Relaxed crystal structures

La5W2O12 (C2/m), relaxed in r2SCAN+U:
{"group": "C2/m", "cell": {"a": 12.998, "b": 5.899, "c": 8.003, "beta": 107.92}, "sites": [["La", "2a", 0, 0, 0], ["La", "4i", 0.3106, 0, 0.1433], ["La", "4i", 0.3135, 0, 0.671], ["W", "4h", 0, 0.2149, 0.5], ["O", "4i", 0.0017, 0, 0.6963], ["O", "4i", 0.4998, 0, 0.335], ["O", "8j", 0.1572, 0.2512, 0.0798], ["O", "8j", 0.1555, 0.2503, 0.5754]]}

La2WO6 (P212121), relaxed in r2SCAN+U:
{"group": "P2_12_12_1", "cell": {"a": 9.302, "b": 5.507, "c": 10.809}, "sites": [["W", "4a", 0.2498, 0.2293, 0.3843], ["La", "4a", 0.6271, 0.2072, 0.3114], ["La", "4a", 0.9331, 0.7435, 0.4477], ["O", "4a", 0.2901, 0.1173, 0.5506], ["O", "4a", 0.4079, -0.0081, 0.3483], ["O", "4a", 0.1163, -0.0036, 0.349], ["O", "4a", 0.2331, 0.3426, 0.2164], ["O", "4a", 0.4195, 0.4655, 0.3878], ["O", "4a", 0.1383, 0.4678, 0.4597]]}

La2WO6 (P212121), relaxed in r2SCAN+U:
{"group": "P2_12_12_1", "cell": {"a": 5.476, "b": 9.418, "c": 10.382}, "sites": [["La", "4a", 0.0247, 0.22, 0.3654], ["La", "4a", 0.0274, 0.1051, 0.9584], ["W", "4a", 0.0411, 0.4963, 0.8554], ["O", "4a", 0.0656, 0.8526, 0.5216], ["O", "4a", 0.1725, 0.9515, 0.7777], ["O", "4a", 0.1804, 0.6344, 0.7453], ["O", "4a", 0.2041, 0.636, 0.3245], ["O", "4a", 0.2153, 0.11, 0.561], ["O", "4a", 0.2482, 0.4118, 0.4895]]}

La2WO6 (P321), relaxed in r2SCAN+U:
{"group": "P321", "cell": {"a": 9.217, "c": 5.429}, "sites": [["La", "3f", 0.2575, 0, 0.5], ["La", "3e", 0.5953, 0, 0], ["W", "1a", 0, 0, 0], ["W", "2d", "1/3", "2/3", 0.5266], ["O", "6g", 0.1468, 0.1767, 0.2202], ["O", "6g", 0.8575, 0.3968, 0.6836], ["O", "6g", 0.7746, 0.2487, 0.2602]]}

La2WO6 (P-3), relaxed in r2SCAN+U:
{"group": "P-3", "cell": {"a": 8.949, "c": 5.32}, "sites": [["La", "6g", 0.3786, 0.2879, 0.2445], ["W", "1a", 0, 0, 0], ["W", "2d", "1/3", "2/3", 0.2528], ["O", "6g", 0.1549, -0.0422, 0.2012], ["O", "6g", 0.8399, 0.349, 0.5179], ["O", "6g", 0.8419, 0.3603, 0.9804]]}

La6W7O30 (R-3), relaxed in r2SCAN+U:
{"group": "R-3", "cell": {"a": 16.929, "c": 6.843}, "sites": [["La", "18f", 0.7797, 0.9841, 0.3492], ["W", "3b", 0, 0, 0.5], ["W", "18f", 0.1949, 0.0138, 0.156], ["O", "18f", 0.2442, 0.0998, 0.3532], ["O", "18f", 0.2907, 0.0443, -0.0042], ["O", "18f", 0.1717, 0.112, 0.0401], ["O", "18f", 0.2039, 0.9289, 0.3021], ["O", "18f", 0.0719, 0.9654, 0.3408]]}

La2WO6 (P21/c), relaxed in r2SCAN+U:
{"group": "P2_1/n", "cell": {"a": 8.948, "b": 5.316, "c": 15.499, "beta": 89.98}, "sites": [["La", "4e", 0.0985, 0.2519, 0.189], ["La", "4e", 0.235, 0.2437, 0.8559], ["La", "4e", 0.6668, 0.243, 0.9547], ["W", "2a", 0, 0, 0], ["W", "4e", 0.0001, 0.7538, 0.3333], ["O", "4e", 0.8807, 0.2011, 0.0778], ["O", "4e", 0.1765, 0.2001, 0.0215], ["O", "4e", 0.9441, 0.2048, 0.9021], ["O", "4e", 0.939, 0.5171, 0.4198], ["O", "4e", 0.1635, 0.5234, 0.3194], ["O", "4e", 0.9012, 0.5229, 0.2561], ["O", "4e", 0.9292, 0.9799, 0.4211], ["O", "4e", 0.1638, 0.9861, 0.3257], ["O", "4e", 0.9032, 0.9861, 0.2576]]}

La2WO6 (P-62c), relaxed in r2SCAN+U:
{"group": "P-62c", "cell": {"a": 9.192, "c": 10.918}, "sites": [["La", "6g", 0.2533, 0, 0], ["La", "6h", 0.5603, 0.9483, 0.25], ["W", "2b", 0, 0, 0.25], ["W", "4f", "1/3", "2/3", -0.0064], ["O", "12i", 0.1698, 0.1564, 0.1384], ["O", "12i", 0.8612, 0.4047, 0.098], ["O", "12i", 0.7929, 0.276, 0.8844]]}
